Relaxed structures: Ccce AuSn4(001) on Fm-3m Cu(111)

1 cell of AuSn4(001) on 7 of Cu(111), with [110] along [2-31]; the film is strained by +2.2% and −2.0% in the plane and +0.2% along its normal. The learned potential PET-MAD placed the film on the substrate, for up to three pairs of terminations. DFT then relaxed up to 6 Å on each side of the interface, with the rest of the substrate held and the rest of the film rigid, and the same atoms of each slab alone.

The interface (4 Au, 42 Cu and 16 Sn atoms), relaxed in r2SCAN+rVV10:
62
Lattice="-1.262 6.5574 0 -5.0479 -4.3716 0 0 0 38.4" pbc="T T F"
Cu -5.047 -1.462 7.37
Cu -2.523 -1.462 7.37
Cu -3.785 0.724 7.37
Cu -1.261 0.724 7.37
Cu -5.047 2.91 7.37
Cu -2.523 2.91 7.37
Cu -1.261 5.095 7.37
Cu -5.048 -2.92 9.397
Cu -3.786 -0.734 9.397
Cu -1.262 -0.734 9.397
Cu -5.048 1.452 9.397
Cu -2.524 1.452 9.397
Cu -3.786 3.638 9.397
Cu -1.262 3.638 9.397
Cu -3.781 -2.184 11.43
Cu -5.043 0.002 11.43
Cu -2.519 0.002 11.43
Cu -6.305 2.188 11.43
Cu -3.781 2.188 11.43
Cu -1.257 2.188 11.43
Cu -2.519 4.374 11.43
Cu -5.049 -1.458 13.48
Cu -2.522 -1.46 13.486
Cu -3.792 0.732 13.482
Cu -1.27 0.726 13.489
Cu -5.051 2.916 13.481
Cu -2.525 2.908 13.478
Cu -1.272 5.104 13.485
Cu -5.052 -2.928 15.521
Cu -3.772 -0.731 15.514
Cu -2.529 1.433 15.547
Cu -5.059 1.451 15.528
Cu -3.769 3.621 15.521
Cu -1.262 3.633 15.52
Cu -1.274 -0.734 15.567
Cu -3.755 -2.188 17.501
Cu -5.033 -0.04 17.534
Cu -6.301 2.161 17.595
Cu -3.796 2.17 17.595
Cu -1.28 2.177 17.558
Cu -2.522 4.371 17.599
Cu -2.529 -0.021 17.714
Sn -4.944 -2.738 19.726
Sn -4.441 0.747 19.927
Sn -2.576 2.976 19.923
Au -2.248 5.685 19.954
Sn -3.191 -1.458 21.663
Sn -0.281 0.022 22.544
Sn -1.414 2.779 22.74
Au -4.116 2.934 23.639
Sn -2.141 -1.017 24.657
Sn -4.85 0.334 24.66
Sn -4.666 -3.203 25.776
Sn -2.329 2.522 25.776
Au -1.605 5.119 26.849
Sn -2.972 -1.689 27.846
Sn -4.026 1.008 27.846
Sn -0.551 0.379 29.142
Sn -1.395 3.325 29.152
Au -4.127 2.94 29.832
Sn -2.17 -1.263 31.045
Sn -4.812 0.588 31.059

The strained slab of Ccce AuSn4(001) alone (4 Au and 16 Sn atoms), relaxed in r2SCAN+rVV10:
20
Lattice="-1.262 6.5574 0 -5.0479 -4.3716 0 0 0 25.6" pbc="T T F"
Sn -4.694 -3.616 6.999
Sn -2.222 2.608 6.999
Au -1.564 4.96 8.218
Sn -3.039 -2 8.881
Sn -3.874 0.985 8.878
Sn -0.399 0.344 10.195
Sn -1.465 3.007 10.185
Au -4.085 2.764 11.192
Sn -2.102 -1.191 12.252
Sn -4.811 0.16 12.255
Sn -4.627 -3.377 13.371
Sn -2.29 2.348 13.372
Au -1.566 4.945 14.444
Sn -2.933 -1.863 15.441
Sn -3.987 0.834 15.441
Sn -0.512 0.205 16.737
Sn -1.356 3.15 16.748
Au -4.088 2.766 17.427
Sn -2.131 -1.437 18.641
Sn -4.773 0.414 18.654
